Relaxed surfaces of KC4O3N2H4I (P21/c)

Miller indices refer to the conventional cell with roughly a = 9.0 Å, b = 8.9 Å, c = 13.7 Å, beta = 128.4°. A slab's termination, or an adsorbate's site, needn't be the most stable one. Unless it was free, the lattice is the bulk crystal's, which may come from another functional.

A (100) slab (32 C, 32 H, 8 I, 8 K, 16 N and 24 O atoms), relaxed in r2SCAN:
120
Lattice="8.996 0 0 0 13.8243 0 0 0 28.0757" pbc="T T F"
I 1.302 0.025 7.935
I 3.196 6.937 7.935
O 8.099 6.03 8.468
O 5.395 12.943 8.468
H 7.615 0.626 8.595
H 3.509 0.744 8.615
K 0.951 3.933 8.574
H 5.879 7.538 8.595
H 0.989 7.656 8.615
K 3.547 10.845 8.574
C 5.519 0.262 8.858
N 4.435 1.111 8.916
C 7.975 7.175 8.858
N 0.063 8.023 8.916
C 6.825 0.826 9.33
C 6.669 7.738 9.33
C 4.438 2.382 9.414
C 0.06 9.294 9.414
O 3.394 3.009 9.579
O 1.104 9.922 9.579
C 6.855 2.269 9.729
N 5.656 2.936 9.718
C 6.639 9.181 9.729
N 7.838 9.848 9.718
O 7.877 2.848 10.066
H 5.633 3.869 10.141
O 5.617 9.76 10.066
H 7.861 10.781 10.141
H 7.124 0.243 10.207
H 6.37 7.155 10.207
H 2.413 0.951 10.839
H 3.313 4.373 10.775
H 2.085 7.864 10.839
H 1.185 11.285 10.775
O 1.01 5.268 11
O 3.488 12.18 11
N 3.244 5.258 11.292
N 1.254 12.17 11.292
O 5.508 5.302 11.394
C 2.018 5.861 11.355
O 7.986 12.214 11.394
C 2.481 12.774 11.355
C 4.432 5.837 11.65
C 0.066 12.749 11.65
C 2.479 0.381 11.78
C 2.019 7.293 11.78
N 0.138 0.106 12.338
H 3.414 0.645 12.27
N 4.36 7.018 12.338
H 1.084 7.557 12.27
C 1.296 0.816 12.585
C 3.202 7.728 12.585
H 8.245 0.479 12.7
K 7.832 4.516 12.681
H 5.249 7.391 12.7
K 5.662 11.428 12.681
I 5.985 1.486 13.169
I 7.509 8.398 13.169
O 1.303 1.769 13.34
O 3.195 8.681 13.34
O 5.801 5.143 14.736
O 7.693 12.055 14.736
I 1.487 5.426 14.906
I 3.011 12.338 14.906
K 3.334 2.396 15.395
H 3.747 6.433 15.375
K 1.164 9.308 15.395
H 0.751 13.345 15.375
C 5.794 6.096 15.491
C 7.7 13.008 15.491
N 4.636 6.806 15.737
N 8.858 13.718 15.737
H 7.912 6.267 15.806
H 5.582 13.18 15.806
C 6.977 6.531 16.296
C 6.517 13.443 16.296
C 8.93 1.075 16.426
C 4.564 7.987 16.426
C 6.516 1.051 16.72
O 1.01 1.61 16.682
C 6.979 7.963 16.72
O 3.488 8.522 16.682
N 7.742 1.654 16.784
N 5.752 8.567 16.784
O 5.508 1.645 17.075
O 7.986 8.557 17.075
H 6.911 5.961 17.237
H 6.583 12.873 17.237
H 7.811 2.539 17.3
H 5.683 9.451 17.3
H 1.135 3.043 17.935
H 2.626 6.669 17.868
H 3.363 9.955 17.935
H 1.872 13.582 17.868
O 3.379 4.064 18.01
O 1.119 10.976 18.01
C 2.357 4.644 18.347
C 2.141 11.556 18.347
N 1.158 3.977 18.358
N 3.34 10.889 18.358
O 7.892 3.903 18.497
O 5.602 10.815 18.497
C 8.936 4.53 18.661
C 2.327 6.086 18.745
C 4.558 11.442 18.661
C 2.171 12.998 18.745
N 8.933 5.801 19.16
C 1.021 6.65 19.218
N 4.562 12.713 19.16
C 3.477 13.562 19.218
K 5.449 2.979 19.502
H 8.007 6.169 19.461
H 3.117 6.286 19.481
K 8.045 9.892 19.502
H 5.487 13.081 19.461
H 1.381 13.198 19.481
O 3.601 0.882 19.607
O 0.897 7.794 19.607
I 5.8 6.887 20.141
I 7.694 13.799 20.141

A (011) slab (32 C, 32 H, 8 I, 8 K, 16 N and 24 O atoms), relaxed in r2SCAN:
120
Lattice="8.923 0 0 0.3638 14.0989 0 0 0 29.9065" pbc="T T F"
H 2.359 12.295 7.589
H 3.245 13.822 7.728
I 8.628 10.628 7.922
C 2.734 13.049 8.296
O 0.365 0.26 8.38
K 6.966 13.638 8.372
O 4.845 12.079 8.886
C 1.507 13.618 8.945
C 3.699 12.341 9.2
O 3.824 8.444 9.318
H 1.241 8.955 9.598
K 6.476 8.802 9.755
I 4.167 1.688 10.131
C 3.063 7.942 10.12
N 1.254 13.192 10.231
H 8.386 5.089 10.27
N 3.189 11.912 10.406
O 6.116 6.017 10.479
C 1.741 8.543 10.482
H 4.366 6.438 10.643
H 9.249 13.414 10.61
N 3.407 6.784 10.784
N 7.799 4.554 10.893
C 1.976 12.273 10.929
H 3.779 11.318 10.999
O 7.548 13.583 11.016
C 6.54 5.057 11.113
H 1.964 9.408 11.123
C 0.808 7.678 11.272
O 8.536 7.887 11.365
O 0.65 3.288 11.498
H 7.07 1.88 11.623
C 8.384 3.503 11.585
H 4.958 0.063 11.846
C 2.676 6.181 11.772
N 1.39 6.625 11.947
O 1.569 11.802 11.992
N 5.809 4.453 12.098
C 7.094 13.189 12.09
C 7.417 2.645 12.336
H 4.871 4.833 12.278
O 3.136 5.271 12.456
H 8.721 12.042 12.529
N 5.855 13.572 12.513
H 0.828 6.129 12.656
I 4.913 9.732 12.737
C 6.174 3.333 12.801
N 7.802 12.331 12.884
H 7.911 2.137 13.163
K 2.648 2.585 13.365
O 5.468 2.906 13.701
C 5.276 13.207 13.708
O 4.112 13.466 13.948
C 7.421 11.908 14.133
H 2.701 6.442 14.589
H 3.621 7.95 14.551
I 8.636 5.166 14.72
O 8.094 11.096 14.747
K 2.136 11.43 14.68
C 6.205 12.571 14.697
I 0.287 0.574 15.187
C 3.082 7.268 15.209
K 7.151 8.409 15.226
O 1.193 8.743 15.16
H 6.585 13.397 15.317
H 5.666 11.889 15.355
C 1.866 7.931 15.774
O 5.175 6.372 15.959
O 3.455 2.834 16.206
C 4.011 6.632 16.198
K 6.275 3.155 16.542
H 1.012 3.603 16.743
N 1.485 7.508 17.022
C 2.749 2.407 17.106
I 4.373 10.107 17.17
H 8.458 13.71 17.25
N 3.432 6.267 17.394
H 0.565 7.797 17.378
O 5.787 0.469 17.451
H 4.052 0.907 17.629
C 1.506 3.095 17.57
N 3.114 1.287 17.809
C 2.193 6.65 17.817
O 7.718 8.037 17.914
N 7.896 13.214 17.959
H 3.965 5.677 18.06
C 6.611 13.658 18.135
C 0.539 2.237 18.321
H 1.853 3.86 18.284
O 8.273 2.452 18.409
O 0.751 11.952 18.542
C 8.479 12.16 18.635
C 2.383 0.683 18.793
H 7.323 10.431 18.784
O 1.739 6.256 18.89
H 5.507 8.521 18.907
N 1.124 1.186 19.013
C 7.311 7.566 18.978
N 5.88 13.055 19.122
H 8.961 6.425 19.296
H 4.921 13.401 19.264
C 7.546 11.296 19.424
O 3.171 13.822 19.428
N 6.097 7.927 19.5
H 0.537 0.651 19.637
N 8.032 6.647 19.676
I 4.756 4.052 19.776
C 6.224 11.897 19.786
K 2.811 11.037 20.151
H 8.045 10.884 20.308
O 5.463 11.395 20.588
C 5.587 7.498 20.707
C 7.779 6.221 20.961
O 4.442 7.76 21.021
O 8.558 5.48 21.527
K 2.321 6.201 21.535
C 6.553 6.789 21.61
I 0.659 9.211 21.985
H 6.042 6.017 22.178
H 6.928 7.544 22.318

A (110) slab (32 C, 32 H, 8 I, 8 K, 16 N and 24 O atoms), relaxed in r2SCAN with the first 59 atoms held:
120
Lattice="12.6707 0 0 -6.0275 12.441 0 0 0 29.449" pbc="T T F"
H 8.917 0.985 12.134
O 6.473 6.512 12.143
C 10.825 0.258 12.184
K -3.982 8.37 12.256
I -1.721 5.197 12.423
N 9.514 0.275 12.575
H 6.613 11.84 12.552
H 6.884 3.786 12.675
O 3.007 7.399 12.692
N 0.923 8.292 12.734
O -1.19 9.099 12.709
N 5.612 11.777 12.782
H 3.492 9.823 13.002
C 6.255 5.731 13.054
H 8.196 4.84 13.203
C 1.889 7.443 13.201
H 3.216 2.23 13.308
C -0.336 8.452 13.281
C 7.153 4.583 13.386
C 2.878 11.775 13.368
H 4.371 6.463 13.46
O 0.633 2.301 13.74
C 3.721 10.6 13.748
C 5.202 10.809 13.679
O 1.699 11.88 13.666
N 5.099 5.816 13.788
N 1.545 6.625 14.242
C 2.922 1.841 14.282
O 6.011 10.14 14.29
O 4.944 0.561 14.364
C 1.441 1.632 14.352
H 2.272 5.978 14.57
C -0.51 7.858 14.644
C 3.765 0.666 14.662
C 6.979 3.989 14.749
H 3.428 10.211 14.722
C 4.755 4.998 14.829
H -1.553 7.601 14.827
H 3.151 2.618 15.028
C 0.389 6.711 14.976
N 1.031 0.664 15.248
O 7.833 3.342 15.322
N 5.72 4.149 15.297
O 3.636 5.043 15.338
H -0.241 8.655 15.355
H 0.03 0.601 15.478
N -2.87 12.166 15.455
I 8.364 7.245 15.607
K 10.625 4.072 15.774
C -4.181 12.183 15.846
O 0.17 5.929 15.887
H -2.274 11.456 15.897
H 5.481 3.611 16.141
K 0.873 12.264 16.412
I 10.377 0.539 16.474
O -4.613 11.387 16.679
O -1.158 10.4 16.879
I 2.55 8.808 17.085
K 6.026 9.524 17.146
H 9.253 4.903 7.688
C 9.291 4.928 8.781
O -1.361 3.661 9.017
H 9.82 5.844 9.043
O 7.158 5.975 9.099
C 10.123 3.76 9.245
C 7.871 5.009 9.284
N 9.455 2.772 9.936
N 7.405 3.898 9.954
I 2.361 10.104 10.076
H 6.417 3.899 10.249
K 4.444 7.157 10.267
H 10.043 2.037 10.35
C 8.159 2.829 10.37
I 3.955 3.759 10.864
K 0.565 2.83 11.003
O 7.688 1.968 11.109
O 11.246 1.064 11.361
I -3.759 11.801 11.528
K -0.265 12.256 11.752
H 1.171 8.812 11.873
H 7.361 5.691 17.466
K 2.172 5.299 17.723
C -1.575 9.543 17.66
H -3.491 10.243 17.688
H 0.237 8.601 17.797
I 4.462 2.144 17.999
O 0.097 3.329 17.955
H 1.025 0.893 18.08
O 4.977 6.024 18.14
N -0.748 8.55 18.11
N -2.87 9.538 18.104
N 7.085 5.228 18.34
O 9.162 4.323 18.439
C -0.273 2.459 18.725
C 5.804 5.433 18.806
C -3.464 8.517 18.821
C 8.039 4.436 18.932
C -1.111 7.465 18.876
C 0.505 1.2 18.981
H -2.963 6.472 19.033
O 8.013 8.507 19.027
H 10.645 3.411 19.236
O -0.313 6.594 19.153
C -2.546 7.437 19.329
O 6.672 11.323 19.413
C 12.382 0.044 19.525
N 11.248 2.613 19.461
H 1.288 1.437 19.714
N 7.686 3.792 20.082
C 10.622 1.624 20.189
C 5.543 4.959 20.207
N 11.263 0.408 20.253
H 4.52 4.604 20.297
H 8.359 3.098 20.433
H -2.562 7.455 20.421
O 9.553 1.8 20.745
C 6.472 3.903 20.747
H 4.693 12.103 20.665
H 5.644 5.838 20.855
O 6.226 3.24 21.722

A (11-1) slab (32 C, 32 H, 8 I, 8 K, 16 N and 24 O atoms), relaxed in r2SCAN:
120
Lattice="10.862 0 0 -0.2989 12.6672 0 0 0 31.7147" pbc="T T F"
H 0.798 9.389 7.969
H 2.186 8.411 8.433
O 3.153 10.793 8.733
C 1.451 9.117 8.808
C 2.136 10.383 9.25
H 6.294 5.536 9.508
O 0.296 7.274 9.812
C 0.594 8.451 9.844
O 6.898 7.89 10.055
K 5.54 10.328 10.156
N 1.489 11.085 10.252
N 6.39 5.729 10.495
H 1.834 12.016 10.495
N 0.113 9.279 10.833
O 5.68 3.614 10.917
C 6.746 7.004 10.875
O 4.484 12.617 11.003
C 0.602 10.525 11.143
C 5.977 4.714 11.343
I 1.438 2.055 11.433
H 10.51 8.794 11.61
I 3.471 8.111 11.838
K 0.904 5.526 11.921
H 5.249 2.175 12.031
C 4.551 0.236 12.161
O 0.275 11.093 12.178
C 7.018 7.16 12.339
H 8.086 6.932 12.479
N 4.925 1.452 12.685
N 5.883 5.041 12.672
H 6.867 8.193 12.651
H 3.599 10.964 12.807
H 2.42 12.282 12.909
O 10.29 7.7 13.028
C 3.476 12.011 13.079
C 6.286 6.216 13.242
H 5.527 4.298 13.287
I 7.016 10.974 13.383
K 10.086 0.624 13.736
H -0.204 10.059 13.655
C 4.801 1.809 13.998
I 9.197 4.055 14.065
C 10.039 8.173 14.134
H 1.636 3.114 14.169
O 5.067 2.943 14.396
O 1.995 5.704 14.443
O 6.114 6.431 14.432
N 10.267 9.493 14.416
C 3.728 12.216 14.536
N 4.39 0.837 14.877
H 9.474 6.387 14.943
N 9.547 7.397 15.144
C 1.806 3.438 15.198
C 1.696 4.925 15.327
K 4.331 8.516 15.307
H 2.853 3.198 15.441
O 3.568 11.359 15.383
C 9.88 10.14 15.562
O 10.141 11.32 15.728
H 6.454 11.694 15.843
H 4.408 1.084 15.872
O 0.721 1.457 15.987
C 0.982 2.638 16.153
O 7.294 1.419 16.332
H 8.009 9.58 16.274
K 6.531 4.262 16.408
C 9.166 7.852 16.388
C 9.056 9.339 16.516
N 1.315 5.381 16.571
H 1.388 6.391 16.771
N 6.472 11.941 16.838
C 7.134 0.562 17.178
N 0.595 3.284 17.299
O 4.748 6.347 17.283
O 8.867 7.074 17.272
O 5.795 9.835 17.318
H 9.226 9.663 17.546
C 0.823 4.605 17.58
I 1.665 8.722 17.649
C 6.062 10.968 17.717
K 0.776 12.153 17.979
H 0.204 2.719 18.059
I 3.846 1.804 18.332
H 5.335 8.48 18.427
C 4.576 6.562 18.473
C 7.386 0.766 18.635
O 0.572 5.078 18.687
H 8.442 0.495 18.805
H 7.263 1.813 18.908
N 4.979 7.737 19.043
N 5.937 11.325 19.029
H 3.995 4.585 19.063
H 2.776 5.846 19.236
C 3.844 5.618 19.376
O 10.587 1.685 19.537
C 6.311 12.541 19.554
H 5.613 10.602 19.684
K 9.958 7.252 19.794
I 7.392 4.667 19.876
H 0.352 3.983 20.105
I 9.424 10.723 20.281
C 4.885 8.064 20.372
C 10.26 2.253 20.572
O 6.378 0.161 20.712
C 4.116 5.774 20.839
O 5.182 9.164 20.798
N 10.749 3.499 20.882
H 9.028 0.761 21.22
N 4.472 7.049 21.22
N 9.373 1.692 21.463
K 5.322 2.45 21.559
O 3.964 4.887 21.659
C 10.268 4.327 21.871
O 10.566 5.504 21.902
H 4.568 7.242 22.207
C 8.726 2.395 22.465
C 9.411 3.661 22.907
O 7.71 1.985 22.982
H 8.676 4.367 23.282
H 10.064 3.388 23.745

A (10-2) slab (32 C, 32 H, 8 I, 8 K, 16 N and 24 O atoms), relaxed in r2SCAN:
120
Lattice="8.996 0 0 0 14.2862 0 0 0 28.5713" pbc="T T F"
H 1.343 2.494 7.682
H 3.155 9.637 7.682
O 3.659 2.512 8.58
O 0.839 9.656 8.58
K 5.772 0.813 8.724
O 8.146 2.094 8.732
N 1.408 2.323 8.675
K 7.722 7.956 8.724
O 5.348 9.237 8.732
N 3.09 9.466 8.675
C 0.219 2.062 9.32
C 2.655 2.38 9.254
O 5.927 5.996 9.272
C 4.279 9.205 9.32
C 1.843 9.523 9.254
O 7.567 13.139 9.272
I 1.496 5.984 9.618
I 3.002 13.127 9.618
C 5.878 5.436 10.349
C 7.616 12.579 10.349
N 0.318 1.723 10.648
H 7.018 3.692 10.566
H 3.828 5.674 10.603
N 4.18 8.866 10.648
H 6.476 10.836 10.566
H 0.67 12.818 10.603
C 2.655 2.351 10.75
H 7.985 5.16 10.651
C 1.843 9.494 10.75
H 5.509 12.303 10.651
C 7.039 4.718 10.965
C 6.455 11.861 10.965
H 8.446 1.416 11.102
H 3.592 1.952 11.132
H 2.576 3.404 11.06
N 4.696 5.356 11.058
H 5.048 8.559 11.102
H 0.906 9.095 11.132
H 1.922 10.548 11.06
N 8.798 12.499 11.058
C 1.486 1.659 11.38
C 3.012 8.802 11.38
I 6.165 1.03 12.238
I 7.329 8.173 12.238
C 4.585 4.947 12.36
C 8.909 12.091 12.36
O 1.515 1.144 12.48
C 6.992 4.569 12.452
O 2.983 8.287 12.48
C 6.503 11.712 12.452
O 3.493 4.876 12.921
O 1.005 12.019 12.921
N 5.745 4.647 13.02
N 7.749 11.791 13.02
O 7.972 4.322 13.133
O 5.522 11.465 13.133
K 1.11 6.247 13.392
K 3.388 13.39 13.392
H 5.654 4.371 14.005
H 7.84 11.514 14.005
H 3.342 4.115 14.566
H 1.156 11.258 14.566
K 7.886 2.239 15.179
K 5.608 9.382 15.179
O 1.024 4.164 15.438
O 3.474 11.307 15.438
N 3.251 3.838 15.552
N 1.247 10.981 15.552
O 5.503 3.61 15.65
O 7.991 10.753 15.65
O 6.013 0.199 16.091
C 2.005 3.917 16.119
O 7.481 7.342 16.091
C 2.494 11.06 16.119
C 4.411 3.538 16.211
C 0.087 10.682 16.211
I 1.667 0.313 16.333
I 2.831 7.456 16.333
C 7.51 6.827 17.191
C 5.984 13.97 17.191
H 5.404 6.534 17.439
H 8.09 13.677 17.439
N 4.3 3.13 17.513
H 6.42 5.081 17.511
H 0.55 7.07 17.469
N 0.198 10.273 17.513
H 7.074 12.224 17.511
H 3.948 14.213 17.469
C 1.957 3.768 17.606
C 2.541 10.911 17.606
C 6.341 6.135 17.822
C 7.153 13.278 17.822
H 1.011 3.326 17.92
N 8.678 6.763 17.923
H 3.487 10.469 17.92
N 4.816 13.906 17.923
H 5.168 2.811 17.969
H 1.978 4.793 18.005
H 8.326 9.954 17.969
H 2.52 11.936 18.005
C 3.118 3.05 18.222
C 1.38 10.193 18.222
I 7.5 2.502 18.953
I 5.994 9.645 18.953
O 3.069 2.49 19.299
C 6.341 6.106 19.317
C 8.777 6.424 19.251
O 1.429 9.633 19.299
C 7.153 13.249 19.317
C 4.717 13.567 19.251
K 1.274 0.53 19.847
O 0.85 6.392 19.839
K 3.224 7.673 19.847
O 3.648 13.535 19.839
N 7.588 6.163 19.897
N 5.906 13.306 19.897
O 5.337 5.973 19.991
O 8.157 13.117 19.991
H 7.653 5.992 20.889
H 5.841 13.135 20.889

A (100) slab (48 C, 48 H, 12 I, 12 K, 24 N and 36 O atoms), relaxed in r2SCAN:
180
Lattice="8.996 0 0 0 13.8243 0 0 0 36.1662" pbc="T T F"
H 3.391 0.56 7.261
H 1.107 7.472 7.261
O 0.177 5.009 8.14
O 4.321 11.921 8.14
C 3.277 0.236 8.302
C 1.198 5.646 8.313
C 1.221 7.148 8.302
C 3.3 12.558 8.313
N 2.41 5.018 8.482
N 2.088 11.93 8.482
H 2.394 4.001 8.567
H 2.104 10.913 8.567
H 4.16 0.61 8.829
C 2.048 0.9 8.849
H 0.338 7.522 8.829
C 2.45 7.812 8.849
C 3.583 5.629 8.877
C 0.915 12.541 8.877
N 0.944 0.094 8.995
N 3.554 7.006 8.995
O 2.005 2.086 9.122
O 4.587 4.987 9.113
O 2.493 8.998 9.122
O 8.907 11.899 9.113
H 0.077 0.523 9.335
H 4.421 7.435 9.335
K 7.162 4.696 9.922
K 6.332 11.608 9.922
I 6.642 1.307 10.233
I 6.852 8.219 10.233
I 1.238 5.612 11.894
I 3.26 12.524 11.894
O 5.521 4.892 12.256
O 7.973 11.804 12.256
K 3.798 2.596 12.361
K 0.7 9.509 12.361
H 3.54 6.385 12.535
H 0.958 13.297 12.535
C 5.554 5.974 12.818
C 7.94 12.886 12.818
N 4.426 6.754 12.915
N 0.072 13.666 12.915
H 7.678 6.234 12.964
H 5.816 13.146 12.964
C 0.129 1.101 13.452
C 6.772 6.495 13.513
C 4.369 8.013 13.452
C 6.722 13.408 13.513
O 1.196 1.703 13.555
O 3.302 8.616 13.555
C 6.722 1.037 13.857
N 7.945 1.657 13.86
C 6.772 7.949 13.857
N 5.549 8.569 13.86
O 5.719 1.646 14.197
O 7.775 8.558 14.197
H 7.996 2.594 14.277
H 5.498 9.507 14.277
H 6.825 5.963 14.475
H 6.669 12.875 14.475
H 1.275 3.137 14.658
H 3.223 10.049 14.658
O 3.564 4.061 14.847
O 0.934 10.973 14.847
H 2.473 6.663 14.87
H 2.025 13.575 14.87
N 1.337 4.01 15.199
N 3.161 10.922 15.199
C 2.56 4.623 15.26
C 1.938 11.535 15.26
O 8.074 3.998 15.418
O 5.42 10.91 15.418
C 0.156 4.545 15.641
C 4.342 11.457 15.641
C 2.556 6.03 15.767
C 1.942 12.942 15.767
H 3.499 6.27 16.258
H 0.999 13.182 16.258
N 0.232 5.699 16.372
N 4.266 12.611 16.372
C 1.388 6.41 16.623
C 3.11 13.322 16.623
K 5.693 3.197 16.679
K 7.801 10.109 16.679
H 8.347 6.039 16.779
H 5.147 12.951 16.779
I 7.438 0.106 17.346
I 6.056 7.018 17.346
O 3.097 0.416 17.418
O 1.401 7.328 17.418
O 7.595 3.721 18.748
O 5.899 10.633 18.748
I 2.94 4.031 18.821
I 1.558 10.943 18.821
H 0.649 5.01 19.387
H 3.849 11.922 19.387
K 1.195 0.94 19.487
C 7.608 4.639 19.544
K 3.303 7.852 19.487
C 5.886 11.552 19.544
N 8.764 5.351 19.794
N 4.73 12.263 19.794
H 5.497 4.779 19.908
H 7.997 11.692 19.908
C 6.44 5.019 20.399
C 7.054 11.932 20.399
C 8.84 6.504 20.525
C 4.654 13.416 20.525
O 3.576 0.139 20.748
O 0.922 7.051 20.748
C 6.436 6.426 20.906
C 7.058 13.338 20.906
N 5.835 0.127 20.968
N 7.659 7.039 20.968
O 8.062 0.076 21.319
H 6.523 4.387 21.296
O 5.432 6.988 21.319
H 6.971 11.299 21.296
H 5.773 1 21.508
H 7.721 7.912 21.508
H 2.171 5.086 21.691
H 2.327 11.998 21.691
H 3.498 1.543 21.889
H 1 8.455 21.889
O 1.221 2.491 21.969
O 3.277 9.403 21.969
N 3.447 2.48 22.306
C 2.224 3.1 22.309
N 1.051 9.392 22.306
C 2.274 10.012 22.309
O 5.694 2.434 22.612
O 7.8 9.346 22.612
C 4.627 3.036 22.715
C 2.224 4.554 22.653
C 8.867 9.948 22.715
C 2.274 11.466 22.653
H 1.318 4.815 23.203
H 3.18 11.727 23.203
N 4.57 4.295 23.251
C 3.442 5.075 23.348
N 8.924 11.208 23.251
C 1.056 11.987 23.348
H 5.456 4.664 23.631
H 8.038 11.576 23.631
K 8.296 1.541 23.805
K 5.198 8.453 23.805
O 3.475 6.157 23.91
O 1.023 13.069 23.91
I 7.758 5.437 24.272
I 5.736 12.349 24.272
I 2.144 2.83 25.933
I 2.354 9.742 25.933
K 1.834 6.353 26.244
K 2.664 13.265 26.244
H 4.575 3.614 26.831
H 8.919 10.526 26.831
O 6.503 2.051 27.044
O 6.991 8.963 27.044
O 4.409 6.062 27.053
O 0.089 12.974 27.053
N 5.442 4.043 27.171
N 8.052 10.955 27.171
C 6.546 3.237 27.317
H 8.658 3.527 27.338
C 5.413 5.42 27.289
C 6.948 10.15 27.317
H 4.836 10.439 27.338
C 8.081 12.333 27.289
H 6.892 0.136 27.599
H 6.602 7.048 27.599
N 6.586 6.031 27.684
N 6.908 12.943 27.684
C 7.775 3.901 27.864
C 7.798 5.403 27.853
C 5.719 10.814 27.864
C 5.696 12.315 27.853
O 8.819 6.04 28.026
O 4.675 12.952 28.026
H 7.889 3.577 28.905
H 5.605 10.489 28.905

A (120) slab (48 C, 48 H, 12 I, 12 K, 24 N and 36 O atoms), relaxed in r2SCAN with the first 108 atoms held:
180
Lattice="13.8243 0 0 -2.7751 16.653 0 0 0 30.8165" pbc="T T F"
C -0.35 10.291 12.14
H 13.297 0.758 12.232
C 1.037 2.069 12.303
O 9.398 12.11 12.287
N 2.513 12.542 12.31
N -1.535 9.665 12.415
H 1.614 12.081 12.495
C 11.431 13.327 12.628
O 8.563 3.204 12.658
H 2.523 3.406 12.72
I 7.01 6.806 12.657
O -0.98 15.261 12.734
N -0.148 1.558 12.756
O 0.177 11.053 12.948
C 10.007 12.968 12.905
N 1.624 3.045 13.061
C 4.519 13.645 13.124
H -1.793 12.565 13.151
C -1.935 14.647 13.166
K 3.168 6.581 13.29
C 3.095 13.244 13.335
H 6.307 2.077 13.386
H 5.93 3.8 13.432
H 11.909 9.809 13.361
H 5.119 12.853 13.599
H 4.742 14.576 13.645
C 7.955 3.409 13.696
H -0.86 6.844 13.67
K 7.881 10.072 13.741
C 12.984 2.006 13.865
C 6.53 3.008 13.907
H 12.842 4.088 13.881
N 9.425 13.608 13.971
C 1.042 3.685 14.126
O 10.872 5.6 14.083
O 12.029 1.392 14.297
H 8.526 13.247 14.312
N 11.197 15.095 14.275
C -0.382 3.326 14.403
I 4.039 9.847 14.375
O 2.486 13.449 14.373
H 9.435 4.572 14.536
N 12.584 6.988 14.616
N 8.536 4.111 14.722
O 1.651 4.543 14.744
C 10.012 14.584 14.729
H -2.248 15.895 14.799
C 11.399 6.362 14.891
O 0.408 8.458 15.107
O 7.09 12.408 15.058
K 1.781 16.131 15.197
I 8.397 0.148 15.256
C 6.072 2.948 15.331
H 6.13 7.344 15.35
H 13.219 3.412 15.466
C -0.547 7.809 15.485
I 10.951 10.608 15.561
K 0.969 11.278 15.62
O 5.117 2.299 15.71
O 9.484 15.002 15.758
C 7.95 4.394 15.925
H 4.997 11.514 16.017
O 3.874 6.213 16.072
N 10.813 6.645 16.095
C 6.562 12.825 16.088
N 6.764 3.769 16.2
H 9.913 6.185 16.281
I 1.485 0.909 16.442
C 5.907 7.43 16.413
O 0.263 13.961 16.444
O 7.32 9.364 16.519
N 5.377 12.314 16.542
H 8.048 14.162 16.505
O 8.477 5.156 16.733
C 4.482 7.072 16.69
N 7.148 13.802 16.846
H 6.507 6.669 16.936
C -1.005 7.749 16.909
C 6.365 8.75 16.952
K 11.468 0.684 17.075
H 6.385 3.913 17.146
C 11.394 7.348 17.12
H -1.993 12.834 17.172
H -2.37 14.556 17.218
H -0.405 6.956 17.384
H -0.782 8.679 17.43
H 7.44 0.947 17.455
K 2.356 4.176 17.526
C -0.345 14.165 17.482
C 4.684 12.763 17.65
C -1.77 13.764 17.692
H 4.542 14.844 17.666
N 3.901 7.711 17.756
C 6.567 14.441 17.912
O 2.572 16.356 17.869
H 3.001 7.351 18.097
N 5.672 9.198 18.06
O 3.729 12.149 18.083
I 12.339 3.95 18.16
O 10.786 7.552 18.158
C 5.142 14.083 18.188
H 1.136 15.328 18.321
N 7.06 1.091 18.401
C 4.487 8.688 18.514
N 0.236 14.868 18.507
O 7.176 15.3 18.53
H 6.052 9.998 18.585
C 5.875 0.466 18.677
H 5.852 2.909 7.754
O 3.841 1.258 8.62
H 6.463 1.616 8.755
C 5.867 2.528 8.779
O 0.161 9.228 8.804
C 4.46 2.151 9.161
O 7.736 3.849 9.494
C 6.571 3.548 9.641
H 11.347 9.599 9.614
H 11.882 7.922 9.655
C -0.4 9.368 9.859
H 4.601 12.875 9.867
C 12.018 8.894 10.12
N 3.88 2.896 10.164
O 2.503 11.632 10.232
K -0.459 16.087 10.17
H 2.964 2.575 10.503
N 5.8 4.148 10.616
I 9.68 15.805 10.554
H 1.079 10.545 10.689
N 4.274 12.924 10.822
N 0.191 10.073 10.904
C 4.518 3.81 10.955
C 3.065 12.31 11.075
H 6.241 4.876 11.196
O 1.581 1.658 11.282
O 5.935 14.369 11.336
K 10.006 5.523 11.503
I -0.028 5.984 11.453
C 11.583 8.852 11.555
H -2.194 13.254 11.564
C 4.975 13.724 11.702
I 2.779 16.536 11.676
K 9.373 0.278 11.915
O 3.965 4.305 11.935
O 10.62 8.218 11.943
O 8.729 2.538 18.873
O 1.56 6.451 18.881
K 9.976 10.478 18.902
I -0.03 10.873 19.14
C -2.226 13.685 19.115
C 7.766 1.904 19.262
K 9.343 5.234 19.313
H 4.944 14.155 19.253
I 5.552 4.772 19.363
O 3.943 9.098 19.534
O 10.639 13.04 19.48
H -0.717 5.88 19.62
C -0.315 15.099 19.741
N 5.333 0.684 19.913
C 1.006 6.947 19.862
N -1.525 14.486 19.994
H 4.446 0.211 20.128
N -0.275 6.608 20.2
H 2.561 8.182 20.313
I 6.894 11.604 20.262
K 3.208 11.323 20.647
O 0.246 15.777 20.585
C 7.33 1.863 20.696
N 1.645 7.86 20.653
H -1.851 14.534 20.949
C 5.925 1.388 20.957
H 8.002 1.158 21.203
H 7.467 2.834 21.161
C -1.047 7.208 21.175
O 11.613 6.907 21.322
C 1.065 8.605 21.655
O 5.364 1.529 22.013
C -0.342 8.228 22.037
H -0.938 9.141 22.061
O 1.684 9.498 22.197
H -0.327 7.847 23.062
